Relaxed surfaces of ZrCsTe2 (R-3m)

Miller indices refer to the conventional cell with roughly a = 4.2 Å, c = 27.3 Å. A slab's termination, or an adsorbate's site, needn't be the most stable one. Unless it was free, the lattice is the bulk crystal's, which may come from another functional.

A (10-14) slab (4 Cs, 8 Te and 4 Zr atoms, net moment 1.7 μB), relaxed in r2SCAN+rVV10 with the first 8 atoms held:
16
Lattice="4.2008 0 0 0 10.1883 0 0 0 26.5027" pbc="T T F"
Te 2.1 8.126 11.389
Zr 0 0 11.652
Cs 0 5.094 11.652
Te 2.1 2.062 11.914
Te 0 9.858 14.588
Zr 2.1 1.732 14.851
Cs 2.1 6.826 14.851
Te 0 3.794 15.113
Te 0 6.6 7.961
Cs 2.1 3.4 8.076
Te 0 0.35 8.607
Zr 2.1 8.503 8.695
Zr 0 3.417 17.807
Te 2.1 1.383 17.896
Cs 0 8.521 18.427
Te 2.1 5.321 18.542

A (20-25) slab (12 Cs, 24 Te and 12 Zr atoms, net moment 6.4 μB), relaxed in r2SCAN+rVV10 with the first 18 atoms held:
48
Lattice="8.4017 0 0 -2.1004 18.917 0 0 0 26.7183" pbc="T T F"
Cs 2.1 13.896 11.636
Cs 6.301 13.896 11.636
Te 0 16.929 11.89
Te 4.201 16.929 11.89
Zr 0 0 12.498
Zr 4.201 0 12.498
Te 2.1 1.988 13.105
Te 6.301 1.988 13.105
Cs 0 5.021 13.359
Cs 4.201 5.021 13.359
Te 2.1 8.053 13.613
Te 6.301 8.053 13.613
Zr 0 10.042 14.221
Zr 4.201 10.042 14.221
Te 2.1 12.03 14.828
Te 6.301 12.03 14.828
Cs 0 15.062 15.082
Cs 4.201 15.062 15.082
Cs -0.002 13.567 7.596
Te 2.126 16.466 8.228
Te 6.276 16.47 8.222
Cs 2.099 4.279 8.85
Zr 0 18.054 9.41
Zr 4.201 18.115 9.44
Cs 6.303 4.168 9.641
Te 0.035 1.19 9.729
Te 4.166 1.189 9.728
Te 0.008 7.247 9.918
Te 4.191 7.234 9.933
Zr 6.296 8.946 11.052
Zr 2.105 8.952 11.057
Te -0.002 10.959 11.222
Te 4.202 10.947 11.274
Te 6.301 18.012 15.444
Te 2.102 18 15.497
Zr 2.096 1.09 15.662
Zr 6.307 1.095 15.666
Te 0.01 2.807 16.785
Te 4.193 2.794 16.801
Te 0.035 8.853 16.991
Te 4.165 8.851 16.989
Cs 6.3 5.874 17.078
Zr 6.301 10.843 17.279
Zr 2.101 10.904 17.308
Cs 2.102 5.762 17.869
Te -0.026 12.492 18.49
Te 4.226 12.489 18.496
Cs 2.103 15.392 19.122

A (0001) slab (4 Cs, 8 Te and 4 Zr atoms, net moment 2 μB), relaxed in r2SCAN+rVV10:
16
Lattice="4.2008 0 0 0 7.2761 0 0 0 34.2989" pbc="T T F"
Cs 0 7.219 8.423
Te 0 2.486 10.926
Te 2.1 6.008 11.015
Zr 2.1 1.252 12.615
Zr 0 4.814 12.701
Te 0 0.023 14.316
Te 2.1 3.613 14.389
Cs 2.1 6.087 17.113
Cs 0 2.402 17.186
Te 0 4.876 19.91
Te 2.1 1.19 19.983
Zr 2.1 3.675 21.598
Zr 0 7.237 21.684
Te 0 2.48 23.283
Te 2.1 6.003 23.373
Cs 2.1 1.27 25.876

A (11-20) slab (5 Cs, 10 Te and 5 Zr atoms, net moment 1.3 μB), relaxed in r2SCAN+rVV10:
20
Lattice="7.2761 0 0 2.4254 8.9595 0 0 0 24.7817" pbc="T T F"
Cs 4.851 4.48 7.559
Te 2.172 1.462 8.029
Te 7.529 7.498 8.029
Zr 0 0 9.033
Cs 1.213 4.48 10.115
Zr 3.638 0 10.214
Te 5.865 1.907 10.394
Te 3.836 7.053 10.394
Zr 0 0 12.391
Te 2.418 1.649 12.391
Cs 4.851 4.48 12.391
Te 7.283 7.31 12.391
Te 5.865 1.907 14.388
Te 3.836 7.053 14.388
Zr 3.638 0 14.567
Cs 1.213 4.48 14.667
Zr 0 0 15.749
Te 2.172 1.462 16.753
Te 7.529 7.498 16.753
Cs 4.851 4.48 17.223

A (1 0 -1 10) slab (5 Cs, 10 Te and 5 Zr atoms, net moment 4.3 μB), relaxed in r2SCAN+rVV10 with the first 6 atoms held:
20
Lattice="4.2008 0 0 0 15.0775 0 0 0 26.3022" pbc="T T F"
Te 2.1 10.62 11.627
Te 0 2.426 12.514
Zr 2.1 0.447 13.151
Cs 0 7.986 13.151
Te 0 13.546 13.789
Te 2.1 5.352 14.675
Cs 0 0.052 7.442
Te 0 11.58 8.002
Zr 2.1 9.812 9.018
Te 0 7.756 9.17
Te 2.1 14.598 10.344
Cs 2.1 4.904 10.674
Zr 0 12.535 10.854
Zr 0 3.437 15.448
Cs 2.1 11.068 15.629
Te 2.1 1.374 15.958
Te 0 8.216 17.132
Zr 2.1 6.16 17.284
Te 0 4.391 18.3
Cs 0 0.842 18.861

A (12-38) slab (9 Cs, 18 Te and 9 Zr atoms, net moment 3.4 μB), relaxed in r2SCAN+rVV10 with the first 12 atoms held:
36
Lattice="10.1883 0 0 -3.4642 10.5607 0 0 0 28.6883" pbc="T T F"
Te 7.054 5.656 12.863
Cs 1.63 0.535 13.072
Zr 6.724 0.535 13.072
Te 2.93 5.974 13.28
Te 5.322 9.265 14.135
Cs -0.102 4.144 14.344
Zr 4.992 4.144 14.344
Te 1.198 9.583 14.553
Te 7.054 2.314 15.408
Cs -1.834 7.753 15.617
Zr 3.26 7.753 15.617
Te 2.93 2.632 15.826
Te 7.102 2.203 8.319
Cs 3.828 0.437 8.617
Te 5.058 5.692 9.409
Zr 8.172 0.288 10.084
Cs 1.824 4.196 10.138
Te 7.002 9.234 10.112
Zr 6.497 3.703 10.8
Te 2.691 9.1 10.821
Cs -0.31 7.441 11.632
Zr 5.028 7.548 11.695
Te 8.867 2.314 11.815
Te 4.49 2.275 12.052
Te 5.494 6.013 16.636
Te 1.117 5.974 16.873
Zr 4.956 0.74 16.993
Cs 0.106 0.847 17.056
Zr 3.487 4.585 17.889
Te 3.829 9.749 17.867
Cs 8.16 4.092 18.551
Zr 1.812 8 18.604
Te -0.482 9.615 18.577
Te 4.926 2.596 19.28
Cs 6.156 7.851 20.072
Te 2.882 6.085 20.37

A (01-12) slab (3 Cs, 6 Te and 3 Zr atoms, net moment 1.6 μB), relaxed in r2SCAN+rVV10:
12
Lattice="4.2008 0 0 0 9.2819 0 0 0 26.6268" pbc="T T F"
Te 0 7.558 8.27
Cs 0 3.978 9.262
Zr 2.1 8.136 10.178
Te 0 0.485 11.396
Te 2.1 5.893 11.783
Cs 2.1 2.74 13.313
Zr 0 7.381 13.313
Te 2.1 8.868 14.844
Te 0 4.995 15.231
Zr 2.1 6.625 16.449
Cs 0 1.501 17.364
Te 0 7.203 18.357

A (12-32) slab (8 Cs, 16 Te and 8 Zr atoms, net moment 0.4 μB), relaxed in r2SCAN+rVV10 with the first 14 atoms held:
32
Lattice="10.1883 0 0 -4.992 9.8249 0 0 0 27.211" pbc="T T F"
Cs 0.102 8.927 11.554
Zr 5.196 8.927 11.554
Te -0.33 1.971 12.181
Te 3.794 2.484 12.294
Cs -1.63 5.352 12.922
Zr 3.464 5.352 12.922
Te 3.134 8.221 13.549
Te -2.93 8.734 13.662
Zr 1.732 1.778 14.289
Cs 6.826 1.778 14.289
Te 1.402 4.647 14.917
Te 5.526 5.16 15.03
Cs 0.102 8.029 15.657
Zr 5.196 8.029 15.657
Cs -0.241 7.18 7.883
Te 3.075 3.8 8.022
Te 3.116 8.838 9.29
Cs 6.533 2.59 9.497
Te -2.968 9.723 9.502
Zr 3.405 6.07 9.672
Zr 1.825 2.58 10.426
Te 1.113 5.422 11.023
Te 5.757 6.031 11.068
Te 9.628 1.1 16.143
Te 4.083 1.709 16.188
Zr 3.371 4.55 16.785
Zr 1.791 1.061 17.539
Cs -1.337 4.541 17.714
Te 3.172 7.232 17.709
Te -2.912 8.117 17.921
Te 2.122 3.33 19.189
Cs 0.445 9.776 19.328
